Relaxed surfaces of CsRbAg2PdTe3 (Cmce)

Miller indices refer to the conventional cell with roughly a = 6.9 Å, b = 6.6 Å, c = 43.6 Å. A slab's termination, or an adsorbate's site, needn't be the most stable one. Unless it was free, the lattice is the bulk crystal's, which may come from another functional.

A (001) slab (8 Ag, 4 Cs, 4 Pd, 4 Rb and 12 Te atoms), relaxed in RPBE with the first 24 atoms held:
32
Lattice="4.9053 0 0 -0.0752 4.9047 0 0 0 60.469" pbc="T T F"
Te 1.125 1.142 12.703
Cs 3.538 3.593 14.632
Te 1.031 1.047 17.349
Pd 3.473 1.411 18.467
Pd 1.357 3.494 18.467
Te 3.799 3.857 19.585
Cs 1.292 1.312 22.302
Te 3.705 3.763 24.23
Ag 3.74 1.311 25.804
Ag 1.253 3.76 25.804
Te 1.289 1.309 27.581
Rb 3.704 3.762 28.744
Rb 1.289 1.309 31.725
Te 3.704 3.761 32.888
Ag 3.743 1.307 34.665
Ag 1.25 3.763 34.665
Te 1.29 1.31 36.239
Cs 3.707 3.764 38.167
Te 1.384 1.405 40.884
Pd 3.847 1.042 42.002
Pd 0.983 3.863 42.002
Te 3.447 3.5 43.12
Cs 1.123 1.14 45.837
Te 3.54 3.594 47.766
Rb 1.126 1.143 8.218
Te 3.541 3.596 9.349
Ag 3.577 1.145 11.126
Ag 1.09 3.594 11.126
Ag 3.58 1.141 49.343
Ag 1.086 3.597 49.343
Te 1.126 1.143 51.12
Rb 3.541 3.596 52.251

A (001) slab with O added as an adsorbate (16 Ag, 8 Cs, 1 O, 8 Pd, 8 Rb and 24 Te atoms), relaxed in RPBE with the first 56 atoms held:
65
Lattice="4.8301 4.9047 0 -4.9805 4.9047 0 0 0 60.469" pbc="T T F"
Rb 1.126 1.143 6.968
Rb 1.051 6.048 6.968
Te -1.364 3.596 8.099
Te 3.541 3.596 8.099
Ag 1.09 3.594 9.876
Ag -1.404 6.049 9.876
Ag 3.502 6.049 9.876
Ag 1.015 8.499 9.876
Te 1.125 1.142 11.453
Te 1.049 6.047 11.453
Cs -1.367 3.593 13.382
Cs 3.538 3.593 13.382
Te 1.031 1.047 16.099
Te 0.956 5.952 16.099
Pd -1.432 1.411 17.217
Pd -3.548 3.494 17.217
Pd 1.357 3.494 17.217
Pd -1.508 6.315 17.217
Te -1.107 3.857 18.335
Te 3.799 3.857 18.335
Cs 1.292 1.312 21.052
Cs 1.217 6.217 21.052
Te -1.2 3.763 22.98
Te 3.705 3.763 22.98
Ag -1.165 1.311 24.554
Ag -3.652 3.76 24.554
Ag 1.253 3.76 24.554
Ag -1.24 6.215 24.554
Te 1.289 1.309 26.331
Te 1.214 6.214 26.331
Rb -1.201 3.762 27.494
Rb 3.704 3.762 27.494
Rb 1.289 1.309 30.475
Rb 1.214 6.214 30.475
Te -1.201 3.761 31.638
Te 3.704 3.761 31.638
Ag -1.162 1.307 33.415
Ag -3.655 3.763 33.415
Ag 1.25 3.763 33.415
Ag -1.237 6.212 33.415
Te 1.29 1.31 34.989
Te 1.215 6.215 34.989
Cs -1.198 3.764 36.917
Cs 3.707 3.764 36.917
Te 1.384 1.405 39.634
Te 1.308 6.31 39.634
Pd -1.058 1.042 40.752
Pd -3.923 3.863 40.752
Pd 0.983 3.863 40.752
Pd -1.133 5.946 40.752
Te -1.459 3.5 41.87
Te 3.447 3.5 41.87
Cs 1.123 1.14 44.587
Cs 1.048 6.045 44.587
Te -1.366 3.594 46.516
Te 3.54 3.594 46.516
Ag -3.822 3.995 48.031
Ag -1.115 1.174 48.116
Ag 1.092 3.478 48.096
Ag -1.59 6.088 48.124
Te 1.063 6.09 49.53
Te 1.134 1.198 50.059
Rb -1.219 3.779 51.212
Rb 3.371 3.811 51.249
O 1.067 5.611 51.451

A (001) slab with O added as an adsorbate (16 Ag, 8 Cs, 1 O, 8 Pd, 8 Rb and 24 Te atoms), relaxed in RPBE with the first 56 atoms held:
65
Lattice="4.8301 4.9047 0 -4.9805 4.9047 0 0 0 60.469" pbc="T T F"
Rb 1.126 1.143 6.968
Rb 1.051 6.048 6.968
Te -1.364 3.596 8.099
Te 3.541 3.596 8.099
Ag 1.09 3.594 9.876
Ag -1.404 6.049 9.876
Ag 3.502 6.049 9.876
Ag 1.015 8.499 9.876
Te 1.125 1.142 11.453
Te 1.049 6.047 11.453
Cs -1.367 3.593 13.382
Cs 3.538 3.593 13.382
Te 1.031 1.047 16.099
Te 0.956 5.952 16.099
Pd -1.432 1.411 17.217
Pd -3.548 3.494 17.217
Pd 1.357 3.494 17.217
Pd -1.508 6.315 17.217
Te -1.107 3.857 18.335
Te 3.799 3.857 18.335
Cs 1.292 1.312 21.052
Cs 1.217 6.217 21.052
Te -1.2 3.763 22.98
Te 3.705 3.763 22.98
Ag -1.165 1.311 24.554
Ag -3.652 3.76 24.554
Ag 1.253 3.76 24.554
Ag -1.24 6.215 24.554
Te 1.289 1.309 26.331
Te 1.214 6.214 26.331
Rb -1.201 3.762 27.494
Rb 3.704 3.762 27.494
Rb 1.289 1.309 30.475
Rb 1.214 6.214 30.475
Te -1.201 3.761 31.638
Te 3.704 3.761 31.638
Ag -1.162 1.307 33.415
Ag -3.655 3.763 33.415
Ag 1.25 3.763 33.415
Ag -1.237 6.212 33.415
Te 1.29 1.31 34.989
Te 1.215 6.215 34.989
Cs -1.198 3.764 36.917
Cs 3.707 3.764 36.917
Te 1.384 1.405 39.634
Te 1.308 6.31 39.634
Pd -1.058 1.042 40.752
Pd -3.923 3.863 40.752
Pd 0.983 3.863 40.752
Pd -1.133 5.946 40.752
Te -1.459 3.5 41.87
Te 3.447 3.5 41.87
Cs 1.123 1.14 44.587
Cs 1.048 6.045 44.587
Te -1.366 3.594 46.516
Te 3.54 3.594 46.516
Ag 1.1 3.894 48.085
Ag -1.104 6.065 48.085
Ag 3.317 6.062 48.101
Ag 1.03 8.315 48.101
Te 1.143 1.161 49.51
Te 1.073 6.071 50.072
Rb -1.347 3.613 51.202
Rb 3.705 3.763 51.238
O 0.932 0.946 51.461

A (001) slab (16 Ag, 8 Cs, 8 Pd, 8 Rb and 24 Te atoms), relaxed in RPBE with the first 56 atoms held:
64
Lattice="4.8301 4.9047 0 -4.9805 4.9047 0 0 0 60.469" pbc="T T F"
Rb 1.126 1.143 6.968
Rb 1.051 6.048 6.968
Te -1.364 3.596 8.099
Te 3.541 3.596 8.099
Ag 1.09 3.594 9.876
Ag -1.404 6.049 9.876
Ag 3.502 6.049 9.876
Ag 1.015 8.499 9.876
Te 1.125 1.142 11.453
Te 1.049 6.047 11.453
Cs -1.367 3.593 13.382
Cs 3.538 3.593 13.382
Te 1.031 1.047 16.099
Te 0.956 5.952 16.099
Pd -1.432 1.411 17.217
Pd -3.548 3.494 17.217
Pd 1.357 3.494 17.217
Pd -1.508 6.315 17.217
Te -1.107 3.857 18.335
Te 3.799 3.857 18.335
Cs 1.292 1.312 21.052
Cs 1.217 6.217 21.052
Te -1.2 3.763 22.98
Te 3.705 3.763 22.98
Ag -1.165 1.311 24.554
Ag -3.652 3.76 24.554
Ag 1.253 3.76 24.554
Ag -1.24 6.215 24.554
Te 1.289 1.309 26.331
Te 1.214 6.214 26.331
Rb -1.201 3.762 27.494
Rb 3.704 3.762 27.494
Rb 1.289 1.309 30.475
Rb 1.214 6.214 30.475
Te -1.201 3.761 31.638
Te 3.704 3.761 31.638
Ag -1.162 1.307 33.415
Ag -3.655 3.763 33.415
Ag 1.25 3.763 33.415
Ag -1.237 6.212 33.415
Te 1.29 1.31 34.989
Te 1.215 6.215 34.989
Cs -1.198 3.764 36.917
Cs 3.707 3.764 36.917
Te 1.384 1.405 39.634
Te 1.308 6.31 39.634
Pd -1.058 1.042 40.752
Pd -3.923 3.863 40.752
Pd 0.983 3.863 40.752
Pd -1.133 5.946 40.752
Te -1.459 3.5 41.87
Te 3.447 3.5 41.87
Cs 1.123 1.14 44.587
Cs 1.048 6.045 44.587
Te -1.366 3.594 46.516
Te 3.54 3.594 46.516
Ag 1.087 3.635 48.087
Ag -1.385 6.047 48.086
Ag 3.502 6.046 48.086
Ag 1.012 8.569 48.083
Te 1.13 1.164 49.869
Te 1.055 6.065 49.87
Rb -1.363 3.61 50.998
Rb 3.546 3.61 50.997
